Relaxed structures from a DFT study of one Ar atom in amorphous SiO2

They can include metastable forms, forms that only their symmetry keeps from distorting, and reference structures, such as a clean host or a free molecule. Many lattices were held, and may come from another functional. Learned potentials proposed many of the starting structures, and made any amorphous part.

A cell of the film with one added Ar (1 Ar, 72 O and 36 Si atoms), relaxed in r2SCAN+rVV10:
109
Lattice="11.5768 0.2785 -0.1733 0.2785 11.6497 -0.3982 -0.1733 -0.3982 12.0152" pbc="T T T"
O 3.902 11.693 -0.449
O 2.894 7.291 -0.108
O 5.179 8.812 -0.059
Si 1.286 6.999 -0.027
O 0.343 8.332 0.011
Si 5.306 3.098 0.12
Si 11.193 0.381 0.167
Si 0.267 3.051 0.617
Si 3.863 8.302 0.747
O 10.802 10.878 0.676
O 4.238 4.109 0.821
O 2.933 9.646 0.826
O 11.424 1.821 0.853
O 9.422 8.535 0.875
Si 10.882 9.283 0.897
O 1.779 3.277 1.12
O 10.876 4.391 1.145
O 5.784 2.035 1.262
O 1.089 6.323 1.412
Si 3.094 3.729 1.917
O 7.138 7.466 2.009
O 4.439 7.641 2.12
Si 8.74 7.687 2.105
O 9.425 6.236 2.178
O 11.39 9.166 2.438
Si 10.486 5.091 2.531
Si 5.118 1.767 2.739
O 3.665 2.49 2.786
O 2.774 4.979 2.895
Si 1.536 6.024 2.925
Si 5.851 7.834 2.942
O 4.87 0.214 3.133
O 6.003 9.412 3.22
O 9.858 3.953 3.44
O 0.192 5.366 3.542
O 9.088 8.501 3.476
O 1.927 7.358 3.739
O 6.115 2.501 3.77
Si 10.473 9.292 3.775
Si 5.533 10.784 3.892
O 10.049 10.792 4.145
O 5.889 6.951 4.312
O 9.367 1.716 4.546
O 6.757 11.453 4.684
Si 9.442 3.308 4.822
O 11.39 8.648 4.932
O 4.404 10.4 4.974
Si 6.454 3.269 5.14
O 7.953 3.858 5.138
Si 1.368 7.934 5.152
O 5.448 4.517 5.348
Si 9.634 0.43 5.474
Ar 9.597 6.552 5.564
O 2.192 9.237 5.593
Si 5.611 6.103 5.681
O 10.48 3.656 6.032
O 1.554 6.717 6.199
Si 3.346 10.195 6.168
O 10.992 0.652 6.32
O 6.38 2.168 6.331
O 4.223 6.664 6.299
Si 6.819 0.613 6.423
O 8.417 0.363 6.564
O 6.794 6.209 6.798
O 2.512 0.019 6.907
Si 2.841 6.364 7.104
O 2.793 4.822 7.518
Si 10.197 3.811 7.636
O 3.891 9.541 7.559
O 5.994 0.028 7.683
O 8.876 4.699 7.712
Si 10.955 1.026 7.896
O 3.244 2.336 7.958
Si 7.793 5.829 8.026
Si 2.413 0.973 8.195
O 9.976 2.296 8.192
O 10.696 11.331 8.218
O 7.188 9.445 8.349
O 2.736 7.318 8.407
O 0.851 1.23 8.512
O 11.372 4.504 8.517
O 8.556 7.19 8.487
Si 6.8 10.989 8.64
Si 3.239 3.789 8.668
Si 3.608 8.6 8.86
O 4.652 4.222 9.297
O 7.031 5.173 9.278
Si 8.147 8.523 9.29
O 5.036 8.037 9.354
Si 9.619 11.08 9.396
O 7.886 0.076 9.503
O 3.022 0.237 9.482
O 9.422 9.472 9.669
O 5.695 11.111 9.806
O 2.151 3.784 9.852
Si 0.603 4.154 10.099
O 2.831 9.3 10.1
Si 5.844 4.744 10.253
O 7.303 8.08 10.613
Si 4.113 0.306 10.652
O 0.59 5.611 10.828
Si 5.75 7.653 10.751
O 4.449 1.843 10.948
O 9.937 0.243 11.033
O -0.003 2.981 11.046
O 5.496 6.088 11.077
O 6.23 3.612 11.363
O 1.132 10.807 11.396
Si 2.591 10.144 11.48

A cell of the film (72 O and 36 Si atoms), relaxed in r2SCAN+rVV10:
108
Lattice="11.5768 0.2785 -0.1733 0.2785 11.6497 -0.3982 -0.1733 -0.3982 12.0152" pbc="T T T"
O 2.845 7.281 -0.092
O 5.144 8.758 -0.081
Si 1.238 6.988 0.002
Si 5.296 3.138 0.102
O 0.295 8.319 0.108
Si 11.182 0.37 0.218
Si 0.31 3.056 0.577
Si 3.821 8.301 0.737
O 11.522 1.818 0.838
O 4.278 4.173 0.848
O 2.904 9.652 0.798
O 10.86 10.893 0.806
O 9.381 8.582 0.968
Si 10.861 9.291 1.012
O 1.812 3.333 1.085
O 10.865 4.357 1.092
O 5.779 2.059 1.232
O 1.053 6.278 1.425
Si 3.111 3.77 1.917
O 7.094 7.467 1.993
O 9.378 6.189 2.106
Si 8.697 7.646 2.132
O 4.393 7.675 2.127
Si 10.436 5.04 2.477
O 11.313 9.136 2.567
Si 5.127 1.793 2.719
O 3.676 2.52 2.774
O 2.745 4.983 2.926
Si 1.473 5.989 2.947
Si 5.817 7.868 2.926
O 4.867 0.245 3.128
O 5.982 9.446 3.203
O 9.78 3.888 3.358
O 0.122 5.306 3.529
O 9.027 8.34 3.575
O 6.14 2.523 3.741
O 1.829 7.326 3.768
Si 10.373 9.185 3.898
Si 5.471 10.799 3.89
O 5.865 6.997 4.296
O 9.927 10.679 4.289
O 9.389 1.661 4.547
Si 9.457 3.266 4.781
O 6.658 11.447 4.752
O 4.289 10.387 4.913
O 11.277 8.495 5.042
Si 6.457 3.286 5.122
O 7.981 3.81 5.17
Si 1.287 7.891 5.193
O 5.482 4.56 5.306
Si 9.569 0.391 5.525
O 2.067 9.243 5.58
Si 5.627 6.141 5.657
O 10.543 3.683 5.932
Si 3.25 10.187 6.13
O 1.565 6.694 6.234
O 6.296 2.203 6.316
O 4.245 6.685 6.303
O 10.925 0.61 6.374
Si 6.737 0.654 6.456
O 8.336 0.418 6.597
O 6.837 6.266 6.741
O 2.445 0.017 6.896
Si 2.871 6.35 7.105
Si 10.274 3.914 7.534
O 2.844 4.797 7.464
O 9.047 4.934 7.54
O 3.814 9.527 7.512
O 5.926 0.117 7.745
Si 10.903 1.111 7.915
O 3.234 2.322 7.943
Si 7.85 5.898 7.959
O 9.951 2.421 8.118
Si 2.37 0.982 8.177
O 10.642 11.485 8.34
O 2.763 7.275 8.429
O 7.153 9.539 8.371
O 0.817 1.301 8.484
O 11.461 4.528 8.46
O 8.518 7.282 8.476
Si 3.279 3.782 8.632
Si 6.747 11.071 8.691
Si 3.59 8.604 8.836
O 4.728 4.187 9.196
O 7.138 5.09 9.168
O 5.042 8.099 9.321
Si 8.114 8.603 9.294
O 2.963 0.252 9.476
Si 9.553 11.167 9.483
O 7.822 0.165 9.577
O 9.385 9.547 9.683
O 2.214 3.862 9.839
O 5.633 11.167 9.851
Si 0.649 4.179 10.068
Si 5.919 4.716 10.147
O 2.813 9.299 10.077
O 7.285 8.138 10.617
Si 4.034 0.353 10.665
Si 5.742 7.663 10.71
O 0.561 5.621 10.829
O 5.554 6.077 10.935
O 4.354 1.895 10.967
O 0.054 2.981 11
O 9.827 0.247 11.188
O 6.236 3.602 11.302
O 1.052 10.746 11.336
Si 2.535 10.139 11.45
O 3.632 11.329 11.563

A cell of the film (72 O and 36 Si atoms), relaxed in r2SCAN+rVV10:
108
Lattice="11.4081 0.2231 0.1478 0.2229 12.0445 -0.0939 0.1478 -0.094 12.0392" pbc="T T T"
O 3.112 10.22 0.081
Si 1.764 9.325 0.191
Si 6.131 0.241 0.409
O 10.656 7.312 0.35
O 7.456 11.133 0.429
O 2.205 7.839 0.599
O 2.986 0.734 0.716
Si 7.954 9.627 0.713
O 9.571 9.751 0.665
O 8.232 3.858 0.785
Si 1.983 6.349 1.175
O 0.74 9.84 1.329
O 10.713 1.431 1.462
O 5.383 0.458 1.821
Si 10.569 6.993 1.935
Si 10.606 9.876 1.924
Si 3.806 0.742 2.111
Si 8.24 4.767 2.125
O 0.629 6.146 2.073
O 6.743 5.391 2.249
O 3.142 5.905 2.189
O 9.358 5.949 2.173
O 7.616 9.13 2.219
O 10.436 8.432 2.697
O 10.289 11.21 2.785
Si 10.142 0.795 2.859
O 3.788 2.099 2.999
O 3.606 11.53 2.961
O 8.585 1.27 3.056
O 5.732 7.636 3.218
O 8.541 3.822 3.4
Si 6.055 6.076 3.542
Si 6.693 8.908 3.527
O 5.876 10.266 3.717
Si 3.17 5.827 3.795
Si 7.883 2.448 3.94
O 6.268 2.611 3.879
O 11.128 1.336 4.036
O 4.703 5.402 4.09
Si 4.657 11.191 4.169
Si 4.79 2.099 4.313
O 2.763 7.294 4.383
O 2.26 4.686 4.497
O 4.982 0.567 4.823
O 7.116 5.956 4.754
O 7.48 8.533 4.915
O 0.318 7.206 5.321
O 3.84 10.418 5.294
Si 0.405 1.153 5.37
O 8.266 2.154 5.47
O 4.01 2.927 5.457
O 1.54 11.879 5.485
O 1.355 2.465 5.574
Si 1.828 7.718 5.637
Si 2.531 3.584 5.669
Si 7.628 7.124 5.742
O 1.678 9.292 5.935
O 9.18 6.809 6.002
Si 2.461 10.687 6.069
O 9.998 3.875 6.515
O 10.56 1.359 6.58
Si 10.612 7.193 6.6
Si 9.31 2.404 6.651
O 2.429 7.03 6.962
O 2.573 4.378 7.097
O 6.759 7.046 7.113
O 11.173 5.97 7.528
O 10.418 8.553 7.471
O 2.947 11.082 7.562
Si 10.521 4.552 7.898
Si 2.935 5.787 7.851
O 8.439 2.446 8.037
O 4.527 5.957 8.067
O 6.726 4.584 8.163
Si 6.113 6.091 8.27
O 1.804 1.393 8.517
O 11.454 3.486 8.659
O 9.219 4.808 8.832
Si 2.249 11.876 8.761
Si 7.95 3.784 8.854
Si 9.938 8.647 9.003
O 0.802 11.213 8.967
O 8.382 8.272 9.188
O 2.21 5.92 9.296
Si 1.054 2.455 9.477
O 10.166 10.079 9.675
O 6.443 6.718 9.759
O 10.821 7.573 9.818
O 2.116 3.492 10.092
O 3.092 11.809 10.118
Si 11.505 10.669 10.337
O 7.533 3.41 10.354
Si 7.726 7.451 10.43
Si 1.648 4.983 10.483
O 0.419 1.757 10.798
O 11.413 5.27 10.762
O 1.115 9.343 10.812
O 8.809 6.349 10.987
Si 10.428 6.543 10.98
O 5.363 11.655 11.32
O 9.335 1.799 11.38
Si 3.761 11.552 11.535
O 11.108 11.701 11.497
Si 8.019 2.661 11.694
O 7.471 8.492 11.662
Si 10.745 1.228 11.882
O 2.237 5.3 11.932
O 6.872 1.594 12.075

A cell of the film with one added Ar (1 Ar, 72 O and 36 Si atoms), relaxed in r2SCAN+rVV10:
109
Lattice="11.4081 0.2231 0.1478 0.2229 12.0445 -0.0939 0.1478 -0.094 12.0392" pbc="T T T"
O 3.111 10.217 0.081
Si 1.762 9.323 0.19
O 10.656 7.315 0.348
Si 6.129 0.239 0.403
O 7.456 11.133 0.419
O 2.204 7.837 0.598
O 2.986 0.73 0.721
Si 7.954 9.628 0.711
O 9.57 9.752 0.665
O 8.224 3.854 0.787
Si 1.983 6.348 1.175
O 0.739 9.837 1.33
O 10.713 1.43 1.464
O 5.386 0.453 1.818
Si 10.568 6.992 1.933
Si 10.605 9.874 1.924
Si 3.81 0.738 2.114
Si 8.238 4.766 2.125
O 0.628 6.144 2.07
O 3.141 5.905 2.189
O 9.358 5.947 2.168
O 7.615 9.135 2.218
O 6.743 5.393 2.252
O 10.433 8.43 2.697
O 10.29 11.209 2.787
Si 10.143 0.794 2.861
O 3.793 2.097 3
O 3.612 11.529 2.968
O 8.586 1.27 3.056
O 5.734 7.639 3.221
O 8.543 3.822 3.4
Si 6.056 6.078 3.544
Si 6.696 8.91 3.53
O 5.883 10.269 3.727
Si 3.169 5.828 3.796
Si 7.885 2.448 3.94
O 6.27 2.614 3.879
O 11.129 1.334 4.038
O 4.703 5.405 4.09
Si 4.664 11.194 4.177
Si 4.793 2.101 4.314
O 2.762 7.294 4.383
O 2.259 4.687 4.497
O 4.988 0.57 4.828
O 7.114 5.957 4.758
O 7.487 8.533 4.915
O 0.318 7.211 5.322
O 3.847 10.421 5.303
Si 0.407 1.152 5.372
O 8.266 2.151 5.471
O 4.01 2.929 5.457
O 1.544 11.881 5.487
O 1.355 2.465 5.575
Si 1.828 7.72 5.637
Si 2.531 3.585 5.669
Si 7.629 7.125 5.744
O 1.682 9.294 5.936
O 9.181 6.807 6.002
Si 2.465 10.689 6.073
O 9.998 3.873 6.514
O 10.561 1.357 6.581
Si 10.612 7.194 6.6
Si 9.311 2.401 6.652
O 2.429 7.03 6.963
O 2.574 4.379 7.097
O 6.761 7.049 7.115
O 11.174 5.971 7.526
O 10.413 8.555 7.47
Ar 7.187 11.137 7.514
O 2.949 11.083 7.567
Si 10.521 4.553 7.896
Si 2.936 5.788 7.85
O 8.438 2.446 8.037
O 4.527 5.959 8.065
O 6.725 4.585 8.162
Si 6.113 6.092 8.27
O 1.799 1.393 8.518
O 11.453 3.488 8.659
O 9.218 4.81 8.829
Si 2.245 11.876 8.764
Si 7.95 3.785 8.852
Si 9.934 8.649 9.002
O 0.798 11.211 8.965
O 8.379 8.271 9.189
O 2.211 5.919 9.296
Si 1.051 2.456 9.478
O 10.162 10.08 9.678
O 6.442 6.717 9.76
O 10.819 7.574 9.815
O 2.115 3.492 10.092
O 3.085 11.81 10.123
Si 11.502 10.669 10.338
O 7.535 3.411 10.353
Si 7.725 7.45 10.431
Si 1.649 4.982 10.483
O 0.413 1.76 10.798
O 11.414 5.273 10.762
O 1.113 9.341 10.812
O 8.81 6.348 10.986
Si 10.429 6.544 10.979
O 5.359 11.652 11.316
O 9.329 1.794 11.385
Si 3.758 11.55 11.537
O 11.111 11.701 11.498
Si 8.015 2.659 11.693
O 7.47 8.49 11.664
Si 10.742 1.228 11.883
O 2.239 5.298 11.932
O 6.865 1.594 12.067

A cell of the film with one added Ar (1 Ar, 72 O and 36 Si atoms), relaxed in r2SCAN+rVV10:
109
Lattice="11.4081 0.2231 0.1478 0.2229 12.0445 -0.0939 0.1478 -0.094 12.0392" pbc="T T T"
O 3.115 10.204 0.081
Si 1.768 9.308 0.188
O 10.666 7.303 0.346
Si 6.131 0.228 0.4
O 7.464 11.126 0.413
O 2.211 7.822 0.593
O 2.99 0.719 0.721
Si 7.96 9.619 0.705
O 9.576 9.741 0.662
O 8.233 3.839 0.782
Si 1.99 6.334 1.173
O 0.745 9.821 1.328
O 10.717 1.42 1.462
O 5.39 0.436 1.816
Si 10.575 6.98 1.93
Si 10.611 9.862 1.921
Si 3.814 0.726 2.113
Si 8.247 4.752 2.12
O 0.635 6.133 2.07
O 6.751 5.377 2.246
O 3.149 5.894 2.187
O 9.365 5.934 2.162
O 7.619 9.128 2.213
O 10.438 8.418 2.694
O 10.297 11.197 2.783
Si 10.15 0.782 2.859
O 3.802 2.086 2.995
O 3.614 11.52 2.969
O 8.594 1.257 3.06
O 5.743 7.625 3.213
O 8.553 3.81 3.395
Si 6.065 6.065 3.538
Si 6.701 8.899 3.523
O 5.884 10.255 3.721
Si 3.179 5.817 3.793
Si 7.894 2.438 3.94
O 6.28 2.603 3.875
O 11.141 1.32 4.033
O 4.712 5.393 4.087
Si 4.668 11.183 4.175
Si 4.803 2.09 4.309
O 2.773 7.284 4.382
O 2.268 4.677 4.495
O 4.997 0.56 4.823
O 7.126 5.946 4.75
O 7.491 8.522 4.91
O 0.328 7.201 5.319
O 3.857 10.415 5.306
Si 0.417 1.141 5.368
O 8.274 2.147 5.472
O 4.021 2.92 5.451
O 1.552 11.868 5.487
O 1.367 2.453 5.569
Si 1.839 7.707 5.636
Si 2.541 3.574 5.665
Si 7.637 7.114 5.738
O 1.693 9.282 5.934
O 9.19 6.802 5.999
Si 2.473 10.677 6.075
O 10.009 3.869 6.509
O 10.571 1.351 6.576
Si 9.323 2.397 6.648
Si 10.621 7.188 6.597
O 2.438 7.016 6.961
O 2.583 4.364 7.095
O 6.766 7.036 7.108
O 11.182 5.965 7.524
O 10.424 8.548 7.468
O 2.951 11.069 7.57
Si 2.945 5.773 7.849
Si 10.529 4.548 7.892
O 8.459 2.439 8.037
O 4.537 5.943 8.062
O 6.738 4.574 8.156
Si 6.122 6.08 8.265
Ar 5.208 1.51 8.359
O 1.795 1.379 8.515
O 11.461 3.482 8.654
O 9.227 4.804 8.827
Si 2.246 11.864 8.764
Si 7.962 3.775 8.85
Si 9.942 8.637 9
O 0.799 11.198 8.964
O 8.387 8.261 9.184
O 2.22 5.903 9.295
Si 1.052 2.445 9.475
O 10.166 10.067 9.68
O 6.45 6.705 9.755
O 10.827 7.562 9.813
O 2.12 3.476 10.091
O 3.08 11.8 10.126
Si 11.508 10.656 10.338
O 7.545 3.4 10.35
Si 7.733 7.439 10.427
Si 1.656 4.968 10.482
O 0.408 1.752 10.794
O 11.421 5.261 10.759
O 1.119 9.328 10.81
O 8.817 6.339 10.985
Si 10.436 6.533 10.976
O 5.361 11.638 11.315
O 9.325 1.769 11.386
Si 3.76 11.537 11.536
O 11.12 11.688 11.5
Si 8.017 2.645 11.69
O 7.476 8.482 11.658
Si 10.744 1.214 11.882
O 2.246 5.282 11.931
O 6.859 1.586 12.064

A cell of the film with one added Ar (1 Ar, 72 O and 36 Si atoms), relaxed in r2SCAN+rVV10:
109
Lattice="11.4081 0.2231 0.1478 0.2229 12.0445 -0.0939 0.1478 -0.094 12.0392" pbc="T T T"
O 3.107 10.232 0.069
Ar 4.687 3.787 0.221
Si 1.739 9.37 0.184
O 10.655 7.304 0.35
Si 6.178 0.224 0.406
O 7.388 11.038 0.534
O 2.152 7.88 0.609
O 3.006 0.744 0.687
O 9.55 9.727 0.671
O 8.14 3.885 0.798
Si 7.939 9.552 0.762
Si 1.957 6.38 1.168
O 0.718 9.908 1.317
O 10.722 1.423 1.446
O 5.427 0.616 1.776
Si 10.56 6.999 1.937
Si 10.593 9.891 1.92
Si 3.837 0.775 2.078
Si 8.2 4.802 2.13
O 0.615 6.14 2.075
O 3.125 5.926 2.169
O 9.339 5.967 2.17
O 6.723 5.462 2.271
O 7.642 9.031 2.268
O 10.461 8.444 2.695
Si 10.126 0.807 2.842
O 10.248 11.222 2.779
O 3.701 11.512 2.886
O 8.576 1.306 3.03
O 3.753 2.096 3.015
O 5.689 7.666 3.313
O 8.506 3.853 3.401
Si 6.02 6.097 3.58
Si 6.712 8.898 3.583
Si 3.136 5.826 3.776
O 5.954 10.296 3.752
Si 7.865 2.468 3.931
O 6.248 2.621 3.885
O 11.115 1.346 4.018
O 4.665 5.396 4.081
Si 4.689 11.193 4.149
Si 4.77 2.106 4.319
O 2.724 7.29 4.36
O 2.229 4.677 4.471
O 4.966 0.575 4.831
O 7.067 5.941 4.799
O 7.51 8.512 4.961
O 3.825 10.407 5.233
O 0.304 7.173 5.343
Si 0.394 1.15 5.351
O 1.543 11.883 5.439
O 8.267 2.163 5.454
O 3.989 2.935 5.461
O 1.334 2.467 5.573
Si 1.808 7.717 5.625
Si 2.507 3.59 5.657
Si 7.631 7.094 5.775
O 1.653 9.295 5.898
O 9.177 6.729 6.013
Si 2.454 10.683 6.024
O 10.021 3.843 6.538
O 10.55 1.329 6.562
Si 9.307 2.383 6.646
Si 10.6 7.141 6.619
O 2.449 7.054 6.946
O 2.55 4.399 7.078
O 6.773 7.047 7.152
O 10.37 8.508 7.466
O 2.937 11.071 7.519
O 11.177 5.936 7.561
Si 2.934 5.802 7.833
Si 10.537 4.508 7.929
O 8.424 2.418 8.025
O 6.73 4.57 8.145
O 4.528 5.943 8.061
Si 6.112 6.072 8.281
O 1.895 1.409 8.509
O 11.467 3.437 8.693
Si 2.287 11.879 8.738
Si 7.941 3.757 8.844
O 9.225 4.762 8.848
Si 9.917 8.647 9.002
O 0.817 11.274 8.969
O 8.364 8.282 9.234
O 2.205 5.954 9.275
Si 1.126 2.445 9.484
O 10.17 10.105 9.604
O 6.439 6.68 9.778
O 10.813 7.597 9.832
O 2.151 3.532 10.076
O 3.16 11.772 10.073
O 7.496 3.398 10.341
Si 11.474 10.721 10.306
Si 1.65 5.013 10.46
Si 7.718 7.419 10.452
O 11.415 5.277 10.732
O 0.58 1.696 10.822
O 1.083 9.409 10.812
O 8.816 6.321 10.981
Si 10.43 6.543 10.976
O 9.509 2.064 11.326
O 5.394 11.653 11.327
O 10.981 11.751 11.434
Si 3.788 11.552 11.516
Si 8.074 2.692 11.668
O 7.452 8.423 11.71
Si 10.798 1.279 11.86
O 2.214 5.352 11.912
O 7.098 1.456 11.994

A cell of the film with one added Ar (1 Ar, 72 O and 36 Si atoms), relaxed in r2SCAN+rVV10:
109
Lattice="11.4081 0.2231 0.1478 0.2229 12.0445 -0.0939 0.1478 -0.094 12.0392" pbc="T T T"
O 3.103 10.226 0.074
Si 1.758 9.327 0.181
Si 6.118 0.235 0.402
O 10.674 7.327 0.352
O 7.429 11.112 0.409
O 2.206 7.843 0.588
O 2.973 0.736 0.727
Si 7.941 9.614 0.711
O 9.557 9.751 0.665
O 8.225 3.855 0.778
Si 1.99 6.357 1.178
O 0.73 9.836 1.319
O 10.704 1.432 1.458
O 5.377 0.447 1.818
Si 10.574 6.996 1.934
Si 10.597 9.875 1.919
Si 3.802 0.738 2.116
Si 8.242 4.767 2.116
O 0.635 6.152 2.075
O 6.747 5.397 2.243
O 3.149 5.927 2.196
O 9.365 5.945 2.159
O 7.609 9.129 2.223
O 10.43 8.433 2.698
O 10.287 11.211 2.782
Si 10.137 0.796 2.856
O 3.791 2.097 3.001
O 3.605 11.529 2.971
O 8.579 1.269 3.055
O 5.729 7.634 3.223
O 8.543 3.822 3.391
Si 6.058 6.074 3.539
Si 6.69 8.906 3.534
O 5.877 10.266 3.728
Si 3.176 5.835 3.802
Si 7.883 2.451 3.938
O 6.269 2.615 3.879
O 11.124 1.344 4.027
O 4.707 5.399 4.089
Si 4.659 11.194 4.177
Si 4.792 2.101 4.315
O 2.775 7.299 4.4
O 2.262 4.692 4.497
O 4.986 0.57 4.827
O 7.12 5.951 4.75
O 7.476 8.528 4.922
O 0.329 7.21 5.333
O 3.844 10.422 5.306
Si 0.407 1.157 5.358
O 8.27 2.159 5.468
O 4.011 2.93 5.458
O 1.539 11.88 5.458
O 1.357 2.468 5.568
Si 2.532 3.589 5.668
Si 7.633 7.115 5.741
Si 1.837 7.723 5.652
O 1.681 9.298 5.948
O 9.19 6.808 5.985
Si 2.457 10.698 6.066
O 10 3.876 6.517
O 10.567 1.359 6.572
Si 9.317 2.402 6.648
Si 10.612 7.197 6.601
O 2.44 7.038 6.978
O 2.573 4.383 7.096
O 6.778 7.022 7.12
O 11.165 5.976 7.535
O 10.402 8.554 7.472
O 2.93 11.119 7.553
Si 10.512 4.558 7.901
Si 2.945 5.787 7.856
O 8.452 2.43 8.037
O 6.721 4.547 8.139
O 4.538 5.946 8.067
Si 6.126 6.059 8.268
O 1.783 1.408 8.514
O 11.447 3.502 8.671
Si 7.947 3.765 8.848
O 9.204 4.806 8.829
Si 2.227 11.893 8.76
Si 9.93 8.642 9.007
Ar 5.034 9.345 8.962
O 0.784 11.218 8.958
O 8.378 8.256 9.201
O 2.227 5.92 9.305
Si 1.046 2.467 9.484
O 10.155 10.077 9.677
O 6.474 6.65 9.767
O 10.825 7.574 9.817
O 2.121 3.492 10.099
O 3.062 11.828 10.123
O 7.524 3.396 10.348
Si 11.496 10.67 10.331
Si 7.734 7.42 10.44
Si 1.665 4.984 10.493
O 0.411 1.766 10.803
O 11.43 5.277 10.773
O 1.113 9.346 10.8
O 8.831 6.336 11.002
Si 10.446 6.548 10.987
O 5.343 11.674 11.31
O 9.327 1.793 11.375
Si 3.743 11.563 11.533
O 11.107 11.702 11.494
Si 8.012 2.654 11.69
O 7.463 8.462 11.671
Si 10.738 1.228 11.879
O 2.255 5.298 11.942
O 6.869 1.587 12.078

A cell of the film with one added Ar (1 Ar, 72 O and 36 Si atoms), relaxed in r2SCAN+rVV10:
109
Lattice="11.4081 0.2231 0.1478 0.2229 12.0445 -0.0939 0.1478 -0.094 12.0392" pbc="T T T"
O 3.11 10.183 0.093
Ar 4.927 7.027 0.176
Si 1.731 9.335 0.221
O 10.622 7.318 0.344
Si 6.133 0.258 0.398
O 7.49 11.181 0.418
O 2.989 0.708 0.716
O 2.087 7.839 0.666
Si 7.97 9.662 0.663
O 9.586 9.778 0.662
O 8.191 3.887 0.754
Si 1.906 6.332 1.212
O 0.73 9.906 1.353
O 10.69 1.435 1.459
O 5.397 0.484 1.814
Si 10.513 7.004 1.928
Si 10.598 9.901 1.936
Si 3.814 0.735 2.108
Si 8.192 4.779 2.105
O 0.544 6.102 2.085
O 7.572 9.119 2.14
O 6.685 5.37 2.241
O 3.059 5.878 2.225
O 9.274 5.993 2.159
O 10.421 8.448 2.69
O 10.259 11.222 2.808
Si 10.125 0.806 2.862
O 3.775 2.086 3.005
O 3.631 11.513 2.95
O 8.568 1.279 3.053
O 5.722 7.638 3.228
O 8.522 3.829 3.368
Si 6.037 6.075 3.542
Si 6.702 8.907 3.487
O 5.9 10.267 3.722
Si 3.15 5.826 3.825
Si 7.868 2.462 3.93
O 6.253 2.619 3.882
O 11.122 1.348 4.032
O 4.688 5.405 4.099
Si 4.671 11.184 4.168
Si 4.78 2.095 4.317
O 2.779 7.305 4.401
O 2.244 4.695 4.544
O 7.132 5.952 4.722
O 4.983 0.564 4.825
O 7.537 8.529 4.846
O 0.334 7.196 5.299
O 3.842 10.413 5.287
Si 0.4 1.15 5.367
O 8.264 2.176 5.458
O 4.001 2.921 5.464
O 1.538 11.876 5.471
O 1.35 2.458 5.593
Si 1.833 7.722 5.645
Si 2.525 3.578 5.697
Si 7.65 7.131 5.696
O 1.681 9.295 5.947
O 9.193 6.812 5.998
Si 2.465 10.691 6.064
O 10.013 3.873 6.508
O 10.551 1.351 6.572
Si 9.311 2.408 6.64
Si 10.633 7.188 6.583
O 2.413 7.024 6.975
O 6.744 7.074 7.041
O 2.578 4.367 7.128
O 10.481 8.561 7.44
O 11.185 5.968 7.519
O 2.953 11.098 7.553
Si 10.535 4.549 7.892
Si 2.941 5.788 7.86
O 8.436 2.453 8.022
O 4.536 5.967 8.04
O 6.748 4.61 8.106
Si 6.125 6.114 8.206
O 1.828 1.397 8.546
O 11.466 3.482 8.654
Si 7.95 3.8 8.825
O 9.231 4.807 8.822
Si 2.263 11.874 8.769
Si 9.977 8.663 8.962
O 0.813 11.219 8.973
O 8.421 8.274 9.089
O 2.239 5.929 9.317
Si 1.06 2.46 9.488
O 10.171 10.093 9.649
O 6.477 6.759 9.675
O 10.843 7.599 9.808
O 2.113 3.504 10.108
O 3.107 11.771 10.123
O 7.51 3.432 10.321
Si 7.755 7.492 10.348
Si 11.495 10.686 10.338
Si 1.645 4.995 10.491
O 11.408 5.289 10.741
O 0.41 1.77 10.806
O 1.091 9.361 10.839
O 8.807 6.378 10.936
Si 10.426 6.564 10.959
O 5.368 11.618 11.335
O 9.319 1.834 11.372
Si 3.765 11.514 11.545
O 11.071 11.724 11.48
O 7.532 8.574 11.55
Si 7.992 2.686 11.663
Si 10.721 1.248 11.878
O 6.842 1.616 12.032
O 2.2 5.308 11.954
